Relaxed crystal structures

HoCoFeCl7 (P63mc), relaxed in r2SCAN+U+rVV10:
{"group": "P6_3mc", "cell": {"a": 9.527, "c": 7.034}, "sites": [["Ho", "2a", 0, 0, 0], ["Co", "2b", "1/3", "2/3", 0.1267], ["Fe", "2b", "1/3", "2/3", 0.7694], ["Cl", "2b", "1/3", "2/3", 0.4453], ["Cl", "6c", 0.1196, 0.8804, 0.2499], ["Cl", "6c", 0.4524, 0.5476, 0.946]]}

HoCoFeCl7 (P-1), relaxed in r2SCAN+U+rVV10:
{"group": "P-1", "cell": {"a": 7.021, "b": 7.04, "c": 12.118, "alpha": 89.46, "beta": 90.42, "gamma": 120.1}, "sites": [["Ho", "2i", 0.3338, 0.6668, 0.4992], ["Co", "1a", 0, 0, 0], ["Co", "1d", 0.5, 0, 0], ["Fe", "1c", 0, 0.5, 0], ["Fe", "1e", 0.5, 0.5, 0], ["Cl", "2i", 0.17, 0.3275, 0.1148], ["Cl", "2i", 0.6642, 0.3281, 0.116], ["Cl", "2i", 0.1641, 0.8284, 0.113], ["Cl", "2i", 0.6695, 0.8397, 0.1122], ["Cl", "2i", 0.3763, 0.0024, 0.3801], ["Cl", "2i", -0.0022, 0.3799, 0.3793], ["Cl", "2i", 0.6219, 0.6223, 0.3795]]}

HoCoFeCl7 (C2/m), relaxed in r2SCAN+U+rVV10:
{"group": "C2/m", "cell": {"a": 6.28, "b": 26.332, "c": 6.183, "beta": 109.34}, "sites": [["Ho", "4g", 0, 0.5731, 0], ["Fe", "4g", 0, 0.1463, 0], ["Co", "4g", 0, 0.7172, 0], ["Cl", "4i", 0.7327, 0, 0.2554], ["Cl", "8j", 0.2392, 0.0828, 0.2464], ["Cl", "8j", 0.744, 0.1502, 0.2397], ["Cl", "8j", 0.2445, 0.2165, 0.2269]]}

HoCoFeCl7 (P-1), relaxed in r2SCAN+U+rVV10:
{"group": "P-1", "cell": {"a": 3.607, "b": 6.837, "c": 19.163, "alpha": 88.48, "beta": 85.12, "gamma": 75.22}, "sites": [["Ho", "2i", 0.244, 0.3995, 0.1192], ["Co", "2i", 0.1638, 0.1104, 0.5705], ["Fe", "2i", 0.4744, 0.3359, 0.7115], ["Cl", "2i", 0.0248, 0.5589, 0.3712], ["Cl", "2i", 0.0307, 0.7583, 0.2067], ["Cl", "2i", 0.1102, 0.8612, 0.9248], ["Cl", "2i", 0.2733, 0.6667, 0.774], ["Cl", "2i", 0.3222, 0.9945, 0.3497], ["Cl", "2i", 0.3477, 0.3574, 0.9373], ["Cl", "2i", 0.3489, 0.787, 0.5095]]}

HoCoFeCl7 (P-1), relaxed in r2SCAN+U+rVV10:
{"group": "P-1", "cell": {"a": 3.635, "b": 9.702, "c": 14.882, "alpha": 94.12, "beta": 96.63, "gamma": 100.75}, "sites": [["Ho", "2i", 0.1999, 0.1058, 0.2847], ["Co", "2i", 0.4685, 0.5747, 0.3483], ["Fe", "2i", 0.2161, 0.5417, 0.9008], ["Cl", "2i", 0.0549, 0.7087, 0.3895], ["Cl", "2i", 0.1719, 0.3455, 0.0037], ["Cl", "2i", 0.2566, 0.7276, 0.7963], ["Cl", "2i", 0.2649, 0.939, 0.5938], ["Cl", "2i", 0.3795, 0.3597, 0.3971], ["Cl", "2i", 0.3981, 0.5809, 0.1897], ["Cl", "2i", 0.4253, 0.0599, 0.8058]]}

CoCl2 (I-42d), relaxed in r2SCAN+U+rVV10:
{"group": "I-42d", "cell": {"a": 5.285, "c": 10.395}, "sites": [["Co", "4a", 0, 0, 0], ["Cl", "8d", 0.2502, 0.25, 0.125]]}

HoCoFeCl7 (C2), relaxed in r2SCAN+U+rVV10:
{"group": "C2", "cell": {"a": 11.87, "b": 3.649, "c": 20.853, "beta": 90.04}, "sites": [["Ho", "4c", 0.2191, 0, 0.2518], ["Co", "4c", 0.2333, 0.4998, 0.4278], ["Fe", "4c", 0.2338, 0.5144, 0.073], ["Cl", "4c", 0.063, 0.4997, 0.2512], ["Cl", "4c", 0.1207, 0.0005, 0.1197], ["Cl", "4c", 0.1241, 0.9998, 0.3817], ["Cl", "4c", 0.1389, 0.5308, 0.9674], ["Cl", "4c", 0.1431, 0.4998, 0.531], ["Cl", "4c", 0.1661, 0.0014, 0.8214], ["Cl", "4c", 0.1658, 0.9998, 0.6746]]}

HoCoFeCl7 (C2), relaxed in r2SCAN+U+rVV10:
{"group": "C2", "cell": {"a": 13.198, "b": 3.639, "c": 18.903, "beta": 92.44}, "sites": [["Ho", "4c", 0.0787, 0, 0.2438], ["Co", "4c", 0.1996, 0.4993, 0.0708], ["Fe", "4c", 0.196, 0.486, 0.4265], ["Cl", "4c", 0.0426, 0.4996, 0.1351], ["Cl", "4c", 0.0521, 0.5008, 0.718], ["Cl", "4c", 0.0751, 0.9995, 0.402], ["Cl", "4c", 0.1417, 0.9993, 0.9898], ["Cl", "4c", 0.1746, 0.4678, 0.5563], ["Cl", "4c", 0.215, 0.499, 0.2922], ["Cl", "4c", 0.25, 0.4992, 0.8499]]}

HoCoFeCl7 (C2/m), relaxed in r2SCAN+U+rVV10:
{"group": "C2/m", "cell": {"a": 11.873, "b": 3.656, "c": 20.798, "beta": 93.23}, "sites": [["Ho", "4i", 0.5293, 0, 0.1786], ["Co", "4i", 0.0283, 0, 0.3556], ["Fe", "2a", 0, 0, 0], ["Fe", "2d", 0, 0.5, 0.5], ["Cl", "4i", 0.1853, 0, 0.1802], ["Cl", "4i", 0.9079, 0, 0.1041], ["Cl", "4i", 0.6183, 0, 0.0485], ["Cl", "4i", 0.9202, 0, 0.2514], ["Cl", "4i", 0.6337, 0, 0.3106], ["Cl", "4i", 0.4033, 0, 0.3935], ["Cl", "4i", 0.1236, 0, 0.4603]]}

HoCoFeCl7 (P-1), relaxed in r2SCAN+U+rVV10:
{"group": "P-1", "cell": {"a": 7.021, "b": 7.022, "c": 47.195, "alpha": 90.02, "beta": 90.12, "gamma": 119.96}, "sites": [["Ho", "2i", 0.0012, 0.0008, 0.0619], ["Ho", "2i", 0.3294, 0.6643, 0.8145], ["Ho", "2i", 0.3346, 0.6674, 0.0619], ["Ho", "2i", 0.3373, 0.6692, 0.1858], ["Co", "2i", 0.1679, 0.334, 0.5612], ["Co", "2i", 0.168, 0.834, 0.5612], ["Co", "2i", 0.3321, 0.166, 0.4388], ["Co", "2i", 0.332, 0.666, 0.4388], ["Fe", "2i", 0.0027, 0.0038, 0.6851], ["Fe", "2i", 0.0027, 0.5029, 0.6853], ["Fe", "2i", 0.4966, 0.4954, 0.3148], ["Fe", "2i", 0.4985, 0.9966, 0.3148], ["Cl", "2i", 0.0017, 0.0009, 0.5898], ["Cl", "2i", 0.002, 0.5012, 0.5898], ["Cl", "2i", 0.0039, 0.374, 0.1552], ["Cl", "2i", 0.0035, 0.6238, 0.2166], ["Cl", "2i", 0.0404, 0.3343, 0.0313], ["Cl", "2i", 0.0411, 0.7075, 0.0925], ["Cl", "2i", 0.1566, 0.323, 0.2849], ["Cl", "2i", 0.1645, 0.3312, 0.6552], ["Cl", "2i", 0.166, 0.3331, 0.4673], ["Cl", "2i", 0.1659, 0.833, 0.4673], ["Cl", "2i", 0.1717, 0.8361, 0.2849], ["Cl", "2i", 0.1748, 0.8406, 0.6552], ["Cl", "2i", 0.2945, 0.9605, 0.0313], ["Cl", "2i", 0.2957, 0.3339, 0.0925], ["Cl", "2i", 0.3256, 0.6594, 0.3447], ["Cl", "2i", 0.3311, 0.0379, 0.9075], ["Cl", "2i", 0.3306, 0.6665, 0.7154], ["Cl", "2i", 0.333, 0.2936, 0.9687], ["Cl", "2i", 0.334, 0.1669, 0.5327], ["Cl", "2i", 0.3341, 0.667, 0.5327], ["Cl", "2i", 0.3356, 0.1697, 0.3448], ["Cl", "2i", 0.3405, 0.1789, 0.7151], ["Cl", "2i", 0.3691, 0.3699, 0.8449], ["Cl", "2i", 0.3735, 0.9962, 0.7834], ["Cl", "2i", 0.3749, 0.0018, 0.1552], ["Cl", "2i", 0.3844, 0.3818, 0.2167], ["Cl", "2i", 0.4983, 0.4991, 0.4102], ["Cl", "2i", 0.498, 0.9988, 0.4102]]}

HoCoFeCl7 (P-1), relaxed in r2SCAN+U+rVV10:
{"group": "P-1", "cell": {"a": 3.663, "b": 6.176, "c": 82.293, "alpha": 88.19, "beta": 89.93, "gamma": 72.77}, "sites": [["Ho", "2i", 0.2137, 0.0819, 0.3186], ["Ho", "2i", 0.2395, 0.0251, 0.4223], ["Ho", "2i", 0.2609, 0.9768, 0.5259], ["Ho", "2i", 0.2832, 0.9268, 0.6295], ["Co", "2i", 0.1027, 0.2996, 0.9094], ["Co", "2i", 0.2204, 0.0602, 0.9819], ["Co", "2i", 0.3386, 0.8198, 0.0544], ["Co", "2i", 0.4544, 0.5842, 0.127], ["Fe", "2i", 0.0176, 0.4681, 0.1634], ["Fe", "2i", 0.1198, 0.2411, 0.2367], ["Fe", "2i", 0.33, 0.8587, 0.7265], ["Fe", "2i", 0.4251, 0.6487, 0.8001], ["Cl", "2i", 0.0224, 0.407, 0.2639], ["Cl", "2i", 0.033, 0.4376, 0.9368], ["Cl", "2i", 0.0527, 0.3823, 0.8092], ["Cl", "2i", 0.058, 0.3912, 0.3707], ["Cl", "2i", 0.0803, 0.3411, 0.4741], ["Cl", "2i", 0.084, 0.3236, 0.1358], ["Cl", "2i", 0.1017, 0.2927, 0.5777], ["Cl", "2i", 0.1285, 0.2333, 0.6817], ["Cl", "2i", 0.1512, 0.1973, 0.0093], ["Cl", "2i", 0.173, 0.1603, 0.882], ["Cl", "2i", 0.2034, 0.0872, 0.2093], ["Cl", "2i", 0.2578, 0.02, 0.7537], ["Cl", "2i", 0.269, 0.9578, 0.0818], ["Cl", "2i", 0.2897, 0.9229, 0.9544], ["Cl", "2i", 0.3017, 0.9062, 0.285], ["Cl", "2i", 0.3207, 0.8664, 0.3514], ["Cl", "2i", 0.3297, 0.8464, 0.3894], ["Cl", "2i", 0.3437, 0.7992, 0.8275], ["Cl", "2i", 0.3437, 0.8147, 0.4552], ["Cl", "2i", 0.3515, 0.7972, 0.493], ["Cl", "2i", 0.365, 0.7666, 0.5587], ["Cl", "2i", 0.373, 0.7487, 0.5966], ["Cl", "2i", 0.3831, 0.7303, 0.1542], ["Cl", "2i", 0.3887, 0.7138, 0.6621], ["Cl", "2i", 0.408, 0.676, 0.6996], ["Cl", "2i", 0.408, 0.6824, 0.0269], ["Cl", "2i", 0.4748, 0.5562, 0.9004], ["Cl", "2i", 0.4918, 0.506, 0.2273]]}

HoCoFeCl7 (P-1), relaxed in r2SCAN+U+rVV10:
{"group": "P-1", "cell": {"a": 7.031, "b": 12.163, "c": 13.573, "alpha": 63.41, "beta": 90.42, "gamma": 90.02}, "sites": [["Ho", "2i", 0.2502, 0.0824, 0.0016], ["Ho", "2i", 0.25, 0.417, -0.0007], ["Co", "2i", 0.0027, 0.7502, 0.4994], ["Co", "2i", 0.2499, 0.0003, 0.5], ["Fe", "2i", 0.2511, 0.4994, 0.501], ["Fe", "2i", 0.5031, 0.7505, 0.4997], ["Cl", "2i", -0.0024, 0.9716, 0.3891], ["Cl", "2i", -0.0066, 0.4722, 0.3861], ["Cl", "2i", 0.0616, 0.8777, 0.1193], ["Cl", "2i", 0.0644, 0.5019, 0.1195], ["Cl", "2i", 0.1313, 0.1902, 0.1213], ["Cl", "2i", 0.248, 0.7786, 0.612], ["Cl", "2i", 0.2434, 0.2747, 0.6159], ["Cl", "2i", 0.2459, 0.2237, 0.3865], ["Cl", "2i", 0.2534, 0.7256, 0.3853], ["Cl", "2i", 0.3701, 0.3089, 0.8803], ["Cl", "2i", 0.436, 1.0002, 0.8794], ["Cl", "2i", 0.4391, 0.6209, 0.8793], ["Cl", "2i", 0.5028, 0.0238, 0.6131], ["Cl", "2i", 0.5089, 0.5254, 0.6166]]}
